Relaxed crystal structures

PbSc7In7ZrF48 (P1), relaxed in r2SCAN0:
{"group": "P1", "cell": {"a": 11.49, "b": 11.486, "c": 11.485, "alpha": 58.11, "beta": 58.12, "gamma": 58.11}, "sites": [["Pb", "1a", 0.0101, 0.9859, 0.9898], ["Zr", "1a", 0.748, 0.2521, 0.2506], ["Sc", "1a", 0.4962, 0.4985, 0.5056], ["Sc", "1a", 0.501, 0.9987, 0.0014], ["Sc", "1a", 0.0015, 0.5059, 0.9964], ["Sc", "1a", 0.0041, 0.9977, 0.4996], ["Sc", "1a", -0.0003, 0.4998, 0.5003], ["Sc", "1a", 0.4997, 0.9953, 0.5011], ["Sc", "1a", 0.494, 0.506, 0.996], ["In", "1a", 0.2502, 0.2512, 0.2495], ["In", "1a", 0.7496, 0.7507, 0.7489], ["In", "1a", 0.2567, 0.7458, 0.2514], ["In", "1a", 0.2502, 0.2523, 0.7496], ["In", "1a", 0.2556, 0.7491, 0.7391], ["In", "1a", 0.7444, 0.2543, 0.7484], ["In", "1a", 0.7476, 0.7398, 0.2566], ["F", "1a", 0.8665, 0.0781, 0.1994], ["F", "1a", 0.2134, 0.8639, 0.0659], ["F", "1a", 0.0713, 0.1971, 0.8771], ["F", "1a", 0.1411, 0.9409, 0.7703], ["F", "1a", 0.7946, 0.141, 0.9299], ["F", "1a", 0.9356, 0.7777, 0.1358], ["F", "1a", 0.3924, 0.5768, 0.164], ["F", "1a", 0.1608, 0.3846, 0.5843], ["F", "1a", 0.5884, 0.1629, 0.3806], ["F", "1a", 0.6081, 0.4239, 0.835], ["F", "1a", 0.8327, 0.61, 0.4251], ["F", "1a", 0.4286, 0.8282, 0.6095], ["F", "1a", 0.8786, 0.5957, 0.6515], ["F", "1a", 0.6538, 0.8827, 0.5912], ["F", "1a", 0.5946, 0.6517, 0.8776], ["F", "1a", 0.1218, 0.4056, 0.3475], ["F", "1a", 0.3508, 0.1211, 0.4036], ["F", "1a", 0.4061, 0.3493, 0.1208], ["F", "1a", 0.3714, 0.0912, 0.6534], ["F", "1a", 0.6577, 0.3677, 0.0938], ["F", "1a", 0.0929, 0.656, 0.368], ["F", "1a", 0.6354, 0.9089, 0.341], ["F", "1a", 0.3355, 0.6381, 0.91], ["F", "1a", 0.9093, 0.342, 0.6316], ["F", "1a", 0.3783, 0.5729, 0.671], ["F", "1a", 0.6636, 0.3769, 0.5791], ["F", "1a", 0.5773, 0.6607, 0.3832], ["F", "1a", 0.6209, 0.412, 0.3401], ["F", "1a", 0.337, 0.6179, 0.4211], ["F", "1a", 0.4192, 0.3342, 0.6196], ["F", "1a", 0.8828, 0.0923, 0.6523], ["F", "1a", 0.6576, 0.8815, 0.0924], ["F", "1a", 0.0875, 0.6635, 0.8801], ["F", "1a", 0.1124, 0.9115, 0.3414], ["F", "1a", 0.3459, 0.1159, 0.9093], ["F", "1a", 0.9033, 0.3446, 0.1168], ["F", "1a", 0.3777, 0.0986, 0.1495], ["F", "1a", 0.1471, 0.3797, 0.0977], ["F", "1a", 0.0969, 0.1504, 0.3752], ["F", "1a", 0.6227, 0.9006, 0.852], ["F", "1a", 0.8504, 0.6206, 0.9023], ["F", "1a", 0.9007, 0.8542, 0.6209], ["F", "1a", 0.8537, 0.5769, 0.1646], ["F", "1a", 0.1683, 0.854, 0.5749], ["F", "1a", 0.5851, 0.1598, 0.8604], ["F", "1a", 0.1391, 0.4163, 0.8406], ["F", "1a", 0.8395, 0.1437, 0.4067], ["F", "1a", 0.4181, 0.837, 0.1447]]}

AcSc7In8F48 (R-3), relaxed in PBEsol:
{"group": "R-3", "cell": {"a": 11.341, "c": 28.58}, "sites": [["Ac", "3a", 0, 0, 0], ["Sc", "3b", 0, 0, 0.5], ["Sc", "9e", 0.5, 0, 0], ["Sc", "9d", 0.5, 0, 0.5], ["In", "6c", 0, 0, 0.2502], ["In", "18f", 0.6558, 0.8275, 0.086], ["F", "18f", 0.8169, 0.8479, 0.0478], ["F", "18f", 0.3474, 0.8876, 0.0453], ["F", "18f", 0.8377, 0.4008, 0.0415], ["F", "18f", 0.326, 0.3853, 0.037], ["F", "18f", 0.8431, 0.8746, 0.5407], ["F", "18f", 0.3432, 0.895, 0.545], ["F", "18f", 0.837, 0.4045, 0.5414], ["F", "18f", 0.3216, 0.3784, 0.533]]}

LaSc7In8F48 (R3), relaxed in r2SCAN0:
{"group": "R3", "cell": {"a": 11.169, "c": 28.526}, "sites": [["La", "3a", 0, 0, 0], ["In", "3a", 0, 0, 0.2502], ["In", "3a", 0, 0, 0.5], ["In", "9b", 0.5008, 0.0012, 0.0003], ["In", "9b", 0.4992, 0.9988, 0.4998], ["Sc", "3a", 0, 0, 0.75], ["Sc", "9b", 0.6586, 0.8288, 0.0853], ["Sc", "9b", 0.3416, 0.1713, 0.9148], ["F", "9b", 0.8176, 0.8549, 0.0473], ["F", "9b", 0.1834, 0.146, 0.9531], ["F", "9b", 0.3378, 0.8786, 0.0445], ["F", "9b", 0.6625, 0.1231, 0.9555], ["F", "9b", 0.8317, 0.384, 0.0427], ["F", "9b", 0.1654, 0.6202, 0.9583], ["F", "9b", 0.3259, 0.3775, 0.0406], ["F", "9b", 0.6742, 0.6216, 0.9599], ["F", "9b", 0.8363, 0.8713, 0.5419], ["F", "9b", 0.1635, 0.1285, 0.458], ["F", "9b", 0.3336, 0.8823, 0.5441], ["F", "9b", 0.6659, 0.1161, 0.4561], ["F", "9b", 0.834, 0.3811, 0.5417], ["F", "9b", 0.1688, 0.6147, 0.4575], ["F", "9b", 0.3229, 0.372, 0.5377], ["F", "9b", 0.677, 0.6292, 0.4621]]}
